Relaxed structures from a DFT study of MoO(OH)N adsorbed on Mo/N-terminated β-Mo2N(001)

They can include metastable forms and reference structures, such as a clean host or a free molecule. Learned potentials proposed many of the starting structures, and made any amorphous part.

A slab (HMo73N37O2), relaxed in rev-vdW-DF2 with the first 72 atoms held:
113
Lattice="12.0037 0 0 -3.0009 9.0027 0 0 0 27.5" pbc="T T F"
Mo 1.511 1.5 6
Mo 7.512 1.5 6
Mo -1.49 4.501 6
Mo 4.511 4.501 6
Mo 1.51 7.502 6
Mo 7.512 7.502 6
N 0.01 0 6.094
N 6.012 0 6.094
N 3.011 3.001 6.094
N 9.013 3.001 6.094
N 0.01 6.002 6.094
N 6.012 6.002 6.094
Mo 4.511 1.5 6.189
Mo 10.513 1.5 6.189
Mo 1.511 4.501 6.189
Mo 7.512 4.501 6.189
Mo -1.49 7.502 6.189
Mo 4.511 7.502 6.189
Mo 3.011 0 7.997
Mo 9.013 0 7.997
Mo 0.01 3.001 7.997
Mo 6.012 3.001 7.997
Mo 3.011 6.002 7.997
Mo 9.013 6.002 7.997
N 1.511 1.5 8.091
N 7.512 1.5 8.091
N -1.49 4.501 8.091
N 4.511 4.501 8.091
N 1.51 7.502 8.091
N 7.512 7.502 8.091
Mo 0.01 0 8.185
Mo 6.012 0 8.185
Mo 3.011 3.001 8.185
Mo 9.013 3.001 8.185
Mo 0.01 6.002 8.185
Mo 6.012 6.002 8.185
Mo 4.511 1.5 9.993
Mo 10.513 1.5 9.993
Mo 1.511 4.501 9.993
Mo 7.512 4.501 9.993
Mo -1.49 7.502 9.993
Mo 4.511 7.502 9.993
N 3.011 0 10.088
N 9.013 0 10.088
N 0.01 3.001 10.088
N 6.012 3.001 10.088
N 3.011 6.002 10.088
N 9.013 6.002 10.088
Mo 1.511 1.5 10.182
Mo 7.512 1.5 10.182
Mo -1.49 4.501 10.182
Mo 4.511 4.501 10.182
Mo 1.51 7.502 10.182
Mo 7.512 7.502 10.182
Mo 0.01 0 11.99
Mo 6.012 0 11.99
Mo 3.011 3.001 11.99
Mo 9.013 3.001 11.99
Mo 0.01 6.002 11.99
Mo 6.012 6.002 11.99
N 4.511 1.5 12.084
N 10.513 1.5 12.084
N 1.511 4.501 12.084
N 7.512 4.501 12.084
N -1.49 7.502 12.084
N 4.511 7.502 12.084
Mo 3.011 0 12.178
Mo 9.013 0 12.178
Mo 0.01 3.001 12.178
Mo 6.012 3.001 12.178
Mo 3.011 6.002 12.178
Mo 9.013 6.002 12.178
N 3.015 2.994 14.024
N 9.013 2.997 14.043
Mo 4.522 4.484 14.036
N 6.012 6.003 14.044
N -0.001 0.009 14.064
Mo -1.483 4.501 14.072
N 0.001 6.016 14.078
N 3.016 8.996 14.065
Mo 1.517 1.53 14.172
Mo 7.519 1.498 14.167
Mo 10.468 1.467 14.246
Mo 1.496 4.457 14.247
Mo 1.471 7.501 14.17
Mo 7.48 7.528 14.164
Mo 4.564 7.552 14.237
Mo 4.488 1.474 14.265
Mo 7.505 4.493 14.251
Mo -1.473 7.521 14.27
Mo 8.978 6.02 15.945
Mo 9 0.007 15.988
Mo 6.015 3.008 15.953
Mo 8.956 2.961 16.04
Mo 6.072 6.035 16.041
Mo -0.013 8.998 16.003
Mo 0.017 0.001 16.053
Mo 2.998 2.979 16.138
Mo 0.01 3.106 16.079
N 4.59 4.497 16.135
N 10.367 4.54 16.138
Mo 0.168 5.906 16.145
Mo 3.019 5.945 16.057
Mo 3.02 8.998 16.053
N 1.475 1.506 16.326
N 1.494 7.579 16.318
N 7.494 1.474 16.361
N 7.508 7.556 16.356
N 0.42 4.45 17.605
O 3.045 3.248 18.138
Mo 2.129 4.838 18.171
O 2.285 6.006 19.672
H 2.925 6.736 19.718

A slab (HMo73N37O2), relaxed in rev-vdW-DF2 with the first 72 atoms held:
113
Lattice="12.0037 0 0 -3.0009 9.0027 0 0 0 27.5" pbc="T T F"
Mo 1.511 1.5 6
Mo 7.512 1.5 6
Mo -1.49 4.501 6
Mo 4.511 4.501 6
Mo 1.51 7.502 6
Mo 7.512 7.502 6
N 0.01 0 6.094
N 6.012 0 6.094
N 3.011 3.001 6.094
N 9.013 3.001 6.094
N 0.01 6.002 6.094
N 6.012 6.002 6.094
Mo 4.511 1.5 6.189
Mo 10.513 1.5 6.189
Mo 1.511 4.501 6.189
Mo 7.512 4.501 6.189
Mo -1.49 7.502 6.189
Mo 4.511 7.502 6.189
Mo 3.011 0 7.997
Mo 9.013 0 7.997
Mo 0.01 3.001 7.997
Mo 6.012 3.001 7.997
Mo 3.011 6.002 7.997
Mo 9.013 6.002 7.997
N 1.511 1.5 8.091
N 7.512 1.5 8.091
N -1.49 4.501 8.091
N 4.511 4.501 8.091
N 1.51 7.502 8.091
N 7.512 7.502 8.091
Mo 0.01 0 8.185
Mo 6.012 0 8.185
Mo 3.011 3.001 8.185
Mo 9.013 3.001 8.185
Mo 0.01 6.002 8.185
Mo 6.012 6.002 8.185
Mo 4.511 1.5 9.993
Mo 10.513 1.5 9.993
Mo 1.511 4.501 9.993
Mo 7.512 4.501 9.993
Mo -1.49 7.502 9.993
Mo 4.511 7.502 9.993
N 3.011 0 10.088
N 9.013 0 10.088
N 0.01 3.001 10.088
N 6.012 3.001 10.088
N 3.011 6.002 10.088
N 9.013 6.002 10.088
Mo 1.511 1.5 10.182
Mo 7.512 1.5 10.182
Mo -1.49 4.501 10.182
Mo 4.511 4.501 10.182
Mo 1.51 7.502 10.182
Mo 7.512 7.502 10.182
Mo 0.01 0 11.99
Mo 6.012 0 11.99
Mo 3.011 3.001 11.99
Mo 9.013 3.001 11.99
Mo 0.01 6.002 11.99
Mo 6.012 6.002 11.99
N 4.511 1.5 12.084
N 10.513 1.5 12.084
N 1.511 4.501 12.084
N 7.512 4.501 12.084
N -1.49 7.502 12.084
N 4.511 7.502 12.084
Mo 3.011 0 12.178
Mo 9.013 0 12.178
Mo 0.01 3.001 12.178
Mo 6.012 3.001 12.178
Mo 3.011 6.002 12.178
Mo 9.013 6.002 12.178
N 3.005 3.004 14.044
N -0.004 6.013 14.048
N 6.027 5.995 14.049
N -2.997 9.001 14.042
N 3.014 8.996 14.045
Mo 1.513 1.514 14.08
Mo 7.491 1.484 14.145
N 9.014 2.998 14.057
Mo 4.509 4.476 14.124
Mo 1.537 7.508 14.13
Mo -1.501 4.511 14.16
Mo -1.533 7.47 14.246
Mo 7.519 7.5 14.162
Mo 4.524 1.53 14.254
Mo 10.508 1.5 14.259
Mo 1.52 4.515 14.255
Mo 7.54 4.518 14.255
Mo 4.512 7.483 14.255
Mo 9.009 0.005 15.969
Mo -0.01 2.994 15.956
Mo 5.983 2.96 16.015
Mo 0.007 5.97 16.037
Mo 3.019 5.986 15.96
Mo 6.02 6.028 16.041
Mo 9.007 6 15.974
Mo 8.968 8.991 16.039
Mo 3.015 0.008 16.066
Mo 9.044 3.02 16.052
Mo 5.956 0.083 16.151
N 1.435 1.533 16.181
Mo 3.11 2.977 16.209
N 1.549 7.427 16.239
N 7.557 1.516 16.262
N 4.558 4.533 16.252
N 7.507 7.499 16.349
N -1.501 4.523 16.353
Mo 4.274 1.323 18.044
N 3.059 0.059 18.069
O 3.242 2.916 18.163
O 6.011 0.2 18.292
H 2.924 8.37 18.787

A slab (HMo73N37O2), relaxed in rev-vdW-DF2 with the first 72 atoms held:
113
Lattice="12.0037 0 0 -3.0009 9.0027 0 0 0 27.5" pbc="T T F"
Mo 1.511 1.5 6
Mo 7.512 1.5 6
Mo -1.49 4.501 6
Mo 4.511 4.501 6
Mo 1.51 7.502 6
Mo 7.512 7.502 6
N 0.01 0 6.094
N 6.012 0 6.094
N 3.011 3.001 6.094
N 9.013 3.001 6.094
N 0.01 6.002 6.094
N 6.012 6.002 6.094
Mo 4.511 1.5 6.189
Mo 10.513 1.5 6.189
Mo 1.511 4.501 6.189
Mo 7.512 4.501 6.189
Mo -1.49 7.502 6.189
Mo 4.511 7.502 6.189
Mo 3.011 0 7.997
Mo 9.013 0 7.997
Mo 0.01 3.001 7.997
Mo 6.012 3.001 7.997
Mo 3.011 6.002 7.997
Mo 9.013 6.002 7.997
N 1.511 1.5 8.091
N 7.512 1.5 8.091
N -1.49 4.501 8.091
N 4.511 4.501 8.091
N 1.51 7.502 8.091
N 7.512 7.502 8.091
Mo 0.01 0 8.185
Mo 6.012 0 8.185
Mo 3.011 3.001 8.185
Mo 9.013 3.001 8.185
Mo 0.01 6.002 8.185
Mo 6.012 6.002 8.185
Mo 4.511 1.5 9.993
Mo 10.513 1.5 9.993
Mo 1.511 4.501 9.993
Mo 7.512 4.501 9.993
Mo -1.49 7.502 9.993
Mo 4.511 7.502 9.993
N 3.011 0 10.088
N 9.013 0 10.088
N 0.01 3.001 10.088
N 6.012 3.001 10.088
N 3.011 6.002 10.088
N 9.013 6.002 10.088
Mo 1.511 1.5 10.182
Mo 7.512 1.5 10.182
Mo -1.49 4.501 10.182
Mo 4.511 4.501 10.182
Mo 1.51 7.502 10.182
Mo 7.512 7.502 10.182
Mo 0.01 0 11.99
Mo 6.012 0 11.99
Mo 3.011 3.001 11.99
Mo 9.013 3.001 11.99
Mo 0.01 6.002 11.99
Mo 6.012 6.002 11.99
N 4.511 1.5 12.084
N 10.513 1.5 12.084
N 1.511 4.501 12.084
N 7.512 4.501 12.084
N -1.49 7.502 12.084
N 4.511 7.502 12.084
Mo 3.011 0 12.178
Mo 9.013 0 12.178
Mo 0.01 3.001 12.178
Mo 6.012 3.001 12.178
Mo 3.011 6.002 12.178
Mo 9.013 6.002 12.178
N 6.01 0.002 14.048
N 3.008 3.002 14.049
N 9.012 3.009 14.044
N -2.989 8.987 14.043
Mo 1.495 1.5 14.095
Mo 7.526 1.509 14.115
N 0.013 5.985 14.069
N 5.99 6.018 14.052
Mo 10.521 1.524 14.243
Mo -1.47 4.446 14.185
Mo 4.5 4.506 14.162
Mo 7.494 4.54 14.245
Mo 1.525 7.482 14.159
Mo 4.458 7.471 14.239
Mo 7.534 7.527 14.151
Mo 4.512 1.506 14.251
Mo 1.531 4.521 14.258
Mo -1.507 7.493 14.261
Mo 5.951 0 16.04
Mo 5.989 3.004 15.958
Mo 3.073 3.054 16.045
Mo 3.002 5.993 15.976
Mo 6.011 6.009 16.038
Mo 9.002 6.008 15.974
Mo 0.032 8.971 15.958
Mo -0.029 0.121 16.127
Mo -0.021 2.862 16.104
Mo 9.026 3.063 16.129
Mo 0 6.043 16.062
Mo 5.976 8.978 16.079
N 1.673 1.495 16.16
N 7.413 1.533 16.214
N -1.451 4.552 16.321
N 7.556 7.47 16.278
N 4.531 4.553 16.364
N 1.528 7.477 16.359
N -0.303 1.424 17.749
Mo 9.933 1.505 18.041
O 5.962 8.946 18.115
O 8.858 3.212 18.288
H 9.233 4.026 18.671

A slab (HMo73N37O2), relaxed in rev-vdW-DF2 with the first 72 atoms held:
113
Lattice="12.0037 0 0 -3.0009 9.0027 0 0 0 27.5" pbc="T T F"
Mo 1.511 1.5 6
Mo 7.512 1.5 6
Mo -1.49 4.501 6
Mo 4.511 4.501 6
Mo 1.51 7.502 6
Mo 7.512 7.502 6
N 0.01 0 6.094
N 6.012 0 6.094
N 3.011 3.001 6.094
N 9.013 3.001 6.094
N 0.01 6.002 6.094
N 6.012 6.002 6.094
Mo 4.511 1.5 6.189
Mo 10.513 1.5 6.189
Mo 1.511 4.501 6.189
Mo 7.512 4.501 6.189
Mo -1.49 7.502 6.189
Mo 4.511 7.502 6.189
Mo 3.011 0 7.997
Mo 9.013 0 7.997
Mo 0.01 3.001 7.997
Mo 6.012 3.001 7.997
Mo 3.011 6.002 7.997
Mo 9.013 6.002 7.997
N 1.511 1.5 8.091
N 7.512 1.5 8.091
N -1.49 4.501 8.091
N 4.511 4.501 8.091
N 1.51 7.502 8.091
N 7.512 7.502 8.091
Mo 0.01 0 8.185
Mo 6.012 0 8.185
Mo 3.011 3.001 8.185
Mo 9.013 3.001 8.185
Mo 0.01 6.002 8.185
Mo 6.012 6.002 8.185
Mo 4.511 1.5 9.993
Mo 10.513 1.5 9.993
Mo 1.511 4.501 9.993
Mo 7.512 4.501 9.993
Mo -1.49 7.502 9.993
Mo 4.511 7.502 9.993
N 3.011 0 10.088
N 9.013 0 10.088
N 0.01 3.001 10.088
N 6.012 3.001 10.088
N 3.011 6.002 10.088
N 9.013 6.002 10.088
Mo 1.511 1.5 10.182
Mo 7.512 1.5 10.182
Mo -1.49 4.501 10.182
Mo 4.511 4.501 10.182
Mo 1.51 7.502 10.182
Mo 7.512 7.502 10.182
Mo 0.01 0 11.99
Mo 6.012 0 11.99
Mo 3.011 3.001 11.99
Mo 9.013 3.001 11.99
Mo 0.01 6.002 11.99
Mo 6.012 6.002 11.99
N 4.511 1.5 12.084
N 10.513 1.5 12.084
N 1.511 4.501 12.084
N 7.512 4.501 12.084
N -1.49 7.502 12.084
N 4.511 7.502 12.084
Mo 3.011 0 12.178
Mo 9.013 0 12.178
Mo 0.01 3.001 12.178
Mo 6.012 3.001 12.178
Mo 3.011 6.002 12.178
Mo 9.013 6.002 12.178
N 0.003 0.006 14.046
N 8.994 3.013 14.039
N 0.013 5.995 14.045
N 6.017 -0.001 14.052
Mo 1.5 1.474 14.146
N 3.02 2.99 14.053
Mo -1.475 4.504 14.091
N 6.009 6.003 14.05
Mo 1.496 7.49 14.131
Mo 7.52 7.53 14.118
Mo 7.494 1.517 14.153
Mo 4.511 4.503 14.164
Mo 7.468 4.471 14.243
Mo 4.538 1.52 14.255
Mo 10.516 1.521 14.253
Mo 1.506 4.492 14.26
Mo -1.459 7.513 14.254
Mo 4.509 7.5 14.257
Mo 6.039 0.021 16.048
Mo 8.985 0.003 15.961
Mo 0.003 2.981 15.958
Mo 3.02 3.029 16.043
Mo 5.999 3.005 15.975
Mo 9.01 2.957 16.031
Mo 3.014 6.007 15.969
Mo 5.983 5.994 16.043
Mo -0.014 8.962 16.015
Mo 9.013 6.013 16.069
N -1.464 4.431 16.195
Mo -0.014 6.092 16.211
N 7.436 7.555 16.221
Mo -2.892 8.957 16.15
N 1.552 1.531 16.271
N 7.493 1.527 16.346
N 1.568 7.525 16.253
N 4.509 4.505 16.353
Mo -1.669 7.269 18.045
N 9.056 6.066 18.069
O -0.082 6.229 18.164
O 0.223 0.013 18.29
H 8.39 8.935 18.783

A slab (HMo73N37O2), relaxed in rev-vdW-DF2 with the first 72 atoms held:
113
Lattice="12.0037 0 0 -3.0009 9.0027 0 0 0 27.5" pbc="T T F"
Mo 1.511 1.5 6
Mo 7.512 1.5 6
Mo -1.49 4.501 6
Mo 4.511 4.501 6
Mo 1.51 7.502 6
Mo 7.512 7.502 6
N 0.01 0 6.094
N 6.012 0 6.094
N 3.011 3.001 6.094
N 9.013 3.001 6.094
N 0.01 6.002 6.094
N 6.012 6.002 6.094
Mo 4.511 1.5 6.189
Mo 10.513 1.5 6.189
Mo 1.511 4.501 6.189
Mo 7.512 4.501 6.189
Mo -1.49 7.502 6.189
Mo 4.511 7.502 6.189
Mo 3.011 0 7.997
Mo 9.013 0 7.997
Mo 0.01 3.001 7.997
Mo 6.012 3.001 7.997
Mo 3.011 6.002 7.997
Mo 9.013 6.002 7.997
N 1.511 1.5 8.091
N 7.512 1.5 8.091
N -1.49 4.501 8.091
N 4.511 4.501 8.091
N 1.51 7.502 8.091
N 7.512 7.502 8.091
Mo 0.01 0 8.185
Mo 6.012 0 8.185
Mo 3.011 3.001 8.185
Mo 9.013 3.001 8.185
Mo 0.01 6.002 8.185
Mo 6.012 6.002 8.185
Mo 4.511 1.5 9.993
Mo 10.513 1.5 9.993
Mo 1.511 4.501 9.993
Mo 7.512 4.501 9.993
Mo -1.49 7.502 9.993
Mo 4.511 7.502 9.993
N 3.011 0 10.088
N 9.013 0 10.088
N 0.01 3.001 10.088
N 6.012 3.001 10.088
N 3.011 6.002 10.088
N 9.013 6.002 10.088
Mo 1.511 1.5 10.182
Mo 7.512 1.5 10.182
Mo -1.49 4.501 10.182
Mo 4.511 4.501 10.182
Mo 1.51 7.502 10.182
Mo 7.512 7.502 10.182
Mo 0.01 0 11.99
Mo 6.012 0 11.99
Mo 3.011 3.001 11.99
Mo 9.013 3.001 11.99
Mo 0.01 6.002 11.99
Mo 6.012 6.002 11.99
N 4.511 1.5 12.084
N 10.513 1.5 12.084
N 1.511 4.501 12.084
N 7.512 4.501 12.084
N -1.49 7.502 12.084
N 4.511 7.502 12.084
Mo 3.011 0 12.178
Mo 9.013 0 12.178
Mo 0.01 3.001 12.178
Mo 6.012 3.001 12.178
Mo 3.011 6.002 12.178
Mo 9.013 6.002 12.178
N 3.017 3.002 14.047
N 0.007 5.999 14.049
N 6.009 6.012 14.017
N 5.998 0.009 14.06
N 9.017 2.985 14.056
Mo 4.527 4.521 14.108
Mo 10.492 4.508 14.095
N -2.978 8.991 14.061
Mo 1.53 1.484 14.161
Mo 7.541 1.518 14.168
Mo 1.499 7.51 14.164
Mo 7.509 7.47 14.156
Mo 4.483 1.483 14.258
Mo 10.501 1.478 14.262
Mo 1.512 4.5 14.251
Mo 7.505 4.512 14.252
Mo -1.453 7.527 14.252
Mo 4.525 7.533 14.258
Mo 9.005 0.006 16.002
Mo 0.033 2.969 15.956
Mo 2.952 2.997 16.04
Mo 0.08 6.04 16.045
Mo 2.99 6.009 15.966
Mo 0.001 8.991 15.979
Mo 3.038 8.988 16.045
Mo 0.01 0.006 16.054
Mo 5.979 3.008 16.059
Mo 8.966 3.09 16.137
Mo 8.952 5.858 16.134
Mo 6.062 5.976 16.135
N -1.334 4.494 16.158
N 4.417 4.53 16.204
N 7.528 1.492 16.311
N 7.521 7.547 16.299
N 1.522 1.467 16.357
N 1.534 7.552 16.359
N 8.673 4.441 17.688
O 5.966 3.159 18.083
Mo 6.938 4.709 18.2
O 6.738 5.767 19.773
H 6.019 6.4 19.929
